Relaxed structures: R-3m KYS2(10-14) on I-42d CuInSe2(110)

4 cells of KYS2(10-14) on 3 of CuInSe2(110), with [1-210] along [1-10]; the film is strained by +1.6% and +0.9% in the plane and −0.2% along its normal. The learned potential PET-MAD placed the film on the substrate, for up to three pairs of terminations. DFT then relaxed up to 6 Å on each side of the interface, with the rest of the substrate held and the rest of the film rigid, and the same atoms of each slab alone.

The interface (33 Cu, 33 In, 28 K, 56 S, 66 Se and 28 Y atoms), relaxed in r2SCAN+rVV10:
244
Lattice="4.7131 6.689 0 -16.5965 6.689 0 0 0 56" pbc="T T F"
Se -14.044 7.616 7.426
Se -6.941 7.616 7.426
Se 0.162 7.616 7.426
Se -9.491 4.078 7.593
Se -2.388 4.078 7.593
Se -11.881 10.767 7.593
Cu -4.436 3.074 8.315
In -16.115 6.515 8.298
In -9.012 6.515 8.298
In -1.908 6.515 8.298
Cu -13.929 9.763 8.315
Cu -6.826 9.763 8.315
Cu -13.288 6.815 9.536
Cu -6.184 6.815 9.536
Cu 0.919 6.815 9.536
Se -5.91 4.343 9.639
Se 1.193 4.343 9.639
Se -8.3 11.032 9.639
In -1.187 3.265 9.74
In -10.681 9.954 9.74
In -3.577 9.954 9.74
Se -1.371 0.689 9.871
Se -10.864 7.378 9.871
Se -3.761 7.378 9.871
Se -14.312 7.451 11.639
Se -7.209 7.451 11.639
Se -0.105 7.451 11.639
Cu -9.502 6.684 11.746
Cu -2.399 6.684 11.746
Cu 4.705 6.684 11.746
In -4.744 3.377 11.762
In 2.359 3.377 11.762
In -7.134 10.066 11.762
Se -9.405 4.273 11.897
Se -2.302 4.273 11.897
Se -11.795 10.962 11.897
Se -1.115 0.937 13.687
Se -10.609 7.626 13.687
Se -3.506 7.626 13.687
Cu -8.298 3.344 13.811
Cu -1.195 3.345 13.811
In -13.045 6.689 13.811
In -5.942 6.689 13.811
In 1.161 6.689 13.811
Cu -10.688 10.034 13.811
Se -6.005 4.08 13.934
Se 1.099 4.08 13.934
Se -8.395 10.769 13.934
Se -9.556 4.08 15.733
Se -2.453 4.08 15.733
Se -11.946 10.769 15.733
In 0 0 15.857
Cu -4.747 3.345 15.857
Cu 2.357 3.344 15.857
In -9.493 6.689 15.857
In -2.39 6.689 15.857
Cu -7.137 10.034 15.857
Se -14.16 7.626 15.98
Se -7.057 7.626 15.98
Se 0.046 7.626 15.98
Se -5.862 4.282 17.779
Se 1.241 4.282 17.779
Se -8.252 10.971 17.779
In -8.298 3.344 17.902
In -1.195 3.345 17.902
Cu -13.045 6.689 17.902
Cu -5.942 6.689 17.902
Cu 1.161 6.689 17.902
In -10.688 10.034 17.902
Se -1.258 0.735 18.026
Se -10.751 7.424 18.026
Se -3.648 7.424 18.026
Se -14.303 7.424 19.824
Se -7.2 7.424 19.824
Se -0.096 7.424 19.824
Cu 0 0 19.948
In -4.747 3.345 19.948
In 2.357 3.344 19.948
Cu -9.493 6.689 19.948
Cu -2.39 6.689 19.948
In -7.137 10.034 19.948
Se -9.414 4.282 20.071
Se -2.311 4.282 20.071
Se -11.804 10.971 20.071
Se -1.115 0.937 21.87
Se -10.609 7.626 21.87
Se -3.506 7.626 21.87
Cu -8.298 3.344 21.993
Cu -1.195 3.345 21.993
In -13.045 6.689 21.993
In -5.942 6.689 21.993
In 1.161 6.689 21.993
Cu -10.688 10.034 21.993
Se -6.005 4.08 22.117
Se 1.099 4.08 22.117
Se -8.395 10.769 22.117
Se -2.557 4.139 23.835
Se -11.958 10.749 23.84
Se -9.518 4.078 23.959
Cu -14.207 9.997 23.97
In -11.842 13.329 23.977
In -9.502 6.713 24.089
In -2.452 6.731 24.08
Se -14.162 7.63 24.109
Se -0.042 7.716 24.091
Cu -7.113 10.002 24.053
Cu -4.86 3.457 24.198
Se -7.023 7.58 24.222
In -1.063 3.311 25.77
Cu 1.09 6.629 25.846
Se 1.313 4.269 25.86
Se -8.354 11.046 25.863
Se -1.363 0.763 25.999
Cu -13.051 6.758 26.042
In -10.752 10.026 26.024
In -8.263 3.39 26.159
Se -5.772 4.237 26.32
Cu -6.044 6.662 26.266
Se -3.711 7.447 26.314
Se -10.784 7.453 26.253
Cu -1.954 6.503 27.498
Cu -16.343 6.73 27.497
Se -1.997 4.183 28.04
Se 0.236 7.067 28.02
Se -14.232 7.484 27.96
In -7.35 10.087 28.038
Se -11.936 11.144 28.018
In -4.24 2.893 28.129
In 2.305 3.328 28.121
Se -9.652 4.445 28.114
Se -7.361 7.508 28.117
Cu -9.725 6.923 28.444
S -8.274 10.8 30.313
K -4.636 5.895 30.419
S -10.669 7.477 30.47
S 1.573 3.873 30.647
S -3.946 2.779 30.729
K -2.365 9.013 30.687
Y -1.193 3.344 30.891
Y -10.308 4.803 30.928
Y 1.121 6.654 30.863
K -14.069 7.184 30.913
Y -8.008 8.036 30.877
K -11.548 10.555 30.93
S -0.868 0.576 30.978
S -1.463 5.987 30.999
S -7.662 5.355 31.155
S -5.372 8.775 31.152
S -0.992 3.203 33.6
S -10.504 4.872 33.626
S 1.328 6.509 33.594
S -8.148 8.208 33.612
Y -0.701 0.457 33.703
K -11.303 7.929 33.716
K -4.29 3.004 33.789
Y 1.691 3.787 33.803
Y -7.743 5.436 33.82
Y -5.41 8.776 33.806
K -8.945 11.274 33.767
K -1.918 6.316 33.887
S -14.553 7.737 33.926
S -12.207 11.061 33.924
S -5.066 6.047 33.982
S -2.712 9.385 33.986
S -0.658 0.434 36.535
S 1.699 3.778 36.535
S -7.778 5.451 36.535
S -5.421 8.795 36.535
K -1.504 3.533 36.71
K -10.981 5.205 36.71
Y -5.066 6.042 36.71
K 0.852 6.877 36.71
Y -14.542 7.715 36.71
K -8.624 8.55 36.71
Y -2.709 9.387 36.71
Y -12.186 11.059 36.71
S -4.706 3.289 36.887
S -2.35 6.634 36.887
S -11.826 8.306 36.887
S -9.47 11.651 36.887
S -5.05 6.031 39.466
S -14.527 7.703 39.466
S -2.694 9.376 39.466
S -12.17 11.048 39.466
K -1.133 0.769 39.642
Y -4.694 3.278 39.642
K 1.223 4.113 39.642
K -8.253 5.786 39.642
Y -2.338 6.623 39.642
Y -11.814 8.295 39.642
K -5.897 9.13 39.642
Y -9.458 11.639 39.642
S -1.978 3.87 39.819
S -11.455 5.542 39.819
S 0.378 7.215 39.819
S -9.098 8.887 39.819
S -4.679 3.267 42.398
S -2.322 6.612 42.398
S -11.799 8.284 42.398
S -9.443 11.628 42.398
Y -1.967 3.859 42.573
Y -11.443 5.531 42.573
K -5.526 6.366 42.573
Y 0.39 7.203 42.573
K -15.002 8.038 42.573
Y -9.087 8.876 42.573
K -3.169 9.711 42.573
K -12.646 11.383 42.573
S -1.607 1.106 42.75
S 0.749 4.45 42.75
S -8.727 6.123 42.75
S -6.371 9.467 42.75
S -1.952 3.85 45.343
S -11.428 5.522 45.343
S 0.405 7.194 45.343
S -9.072 8.867 45.343
Y -1.62 1.113 45.518
K -5.126 3.583 45.515
Y 0.736 4.457 45.518
Y -8.74 6.13 45.518
K -2.769 6.927 45.515
K -12.246 8.6 45.515
Y -6.384 9.474 45.518
K -9.889 11.944 45.515
S 1.125 1.683 45.589
S 3.481 5.027 45.589
S -5.995 6.7 45.589
S -3.639 10.044 45.589
Y -5.885 6.621 48.221
Y -15.362 8.294 48.221
Y -3.529 9.966 48.221
Y -13.005 11.638 48.221
S -1.511 1.038 48.254
S 0.846 4.383 48.254
S -8.631 6.055 48.254
S -6.274 9.4 48.254
S -5.65 3.955 48.586
K -2.403 4.17 48.574
K -11.88 5.842 48.574
S -3.294 7.3 48.586
K -0.047 7.514 48.574
S -12.77 8.972 48.586
K -9.523 9.187 48.574
S -10.414 12.316 48.586

The strained slab of R-3m KYS2(10-14) alone (28 K, 56 S and 28 Y atoms), relaxed in r2SCAN+rVV10:
112
Lattice="4.7131 6.689 0 -16.5965 6.689 0 0 0 32" pbc="T T F"
S -3.737 2.608 7.059
K -4.635 5.744 7.056
S -1.38 5.952 7.057
K -14.111 7.416 7.054
S -10.857 7.624 7.057
K -2.279 9.088 7.056
K -11.755 10.762 7.052
S -8.5 10.969 7.057
S -0.762 0.511 7.386
Y -1.143 3.281 7.431
S 1.595 3.856 7.386
Y -10.619 4.954 7.431
S -7.881 5.528 7.387
Y 1.214 6.626 7.431
Y -8.262 8.298 7.431
S -5.525 8.872 7.386
Y -0.649 0.431 10.133
K -4.262 2.979 10.141
S -1.032 3.204 10.058
Y 1.707 3.776 10.132
S -10.509 4.877 10.058
Y -7.77 5.448 10.133
K -1.907 6.322 10.139
S 1.324 6.549 10.059
K -11.383 7.995 10.14
S -8.152 8.221 10.058
Y -5.413 8.792 10.133
K -9.027 11.34 10.14
S -5.083 6.058 10.297
S -14.559 7.73 10.297
S -2.726 9.402 10.297
S -12.203 11.075 10.297
S -0.663 0.44 12.897
S 1.694 3.785 12.897
S -7.783 5.457 12.897
S -5.426 8.801 12.897
K -1.51 3.539 13.073
K -10.986 5.211 13.073
Y -5.071 6.048 13.073
K 0.847 6.883 13.073
Y -14.547 7.721 13.073
K -8.63 8.556 13.073
Y -2.714 9.393 13.073
Y -12.191 11.065 13.073
S -4.711 3.296 13.25
S -2.355 6.64 13.25
S -11.831 8.312 13.25
S -9.475 11.657 13.25
S -5.055 6.037 15.829
S -14.532 7.71 15.829
S -2.699 9.382 15.829
S -12.175 11.054 15.829
K -1.138 0.775 16.005
Y -4.699 3.284 16.005
K 1.218 4.12 16.005
K -8.258 5.792 16.005
Y -2.343 6.629 16.005
Y -11.82 8.301 16.005
K -5.902 9.136 16.005
Y -9.463 11.646 16.005
S -1.983 3.876 16.181
S -11.46 5.548 16.181
S 0.373 7.221 16.181
S -9.103 8.893 16.181
S -4.684 3.273 18.761
S -2.328 6.618 18.761
S -11.804 8.29 18.761
S -9.447 11.635 18.761
Y -1.972 3.865 18.936
Y -11.448 5.537 18.936
K -5.531 6.372 18.936
Y 0.385 7.21 18.936
K -15.007 8.045 18.936
Y -9.092 8.882 18.936
K -3.174 9.717 18.936
K -12.651 11.389 18.936
S -1.612 1.112 19.113
S 0.744 4.457 19.113
S -8.732 6.129 19.113
S -6.376 9.473 19.113
S -1.957 3.856 21.706
S -11.433 5.528 21.706
S 0.4 7.201 21.706
S -9.077 8.873 21.706
Y -1.625 1.119 21.881
K -5.131 3.589 21.878
Y 0.731 4.464 21.881
Y -8.745 6.136 21.881
K -2.774 6.934 21.878
K -12.251 8.606 21.878
Y -6.389 9.48 21.881
K -9.894 11.95 21.878
S 1.12 1.689 21.951
S 3.476 5.034 21.951
S -6 6.706 21.951
S -3.643 10.05 21.951
S -1.516 1.045 24.617
S 0.841 4.389 24.617
S -8.636 6.061 24.617
Y -5.89 6.628 24.584
Y -15.367 8.3 24.584
S -6.279 9.406 24.617
Y -3.534 9.972 24.584
Y -13.01 11.644 24.584
S -5.655 3.961 24.949
K -2.408 4.176 24.937
K -11.885 5.848 24.937
S -3.299 7.306 24.949
K -0.052 7.521 24.937
S -12.775 8.978 24.949
K -9.528 9.193 24.937
S -10.419 12.323 24.949
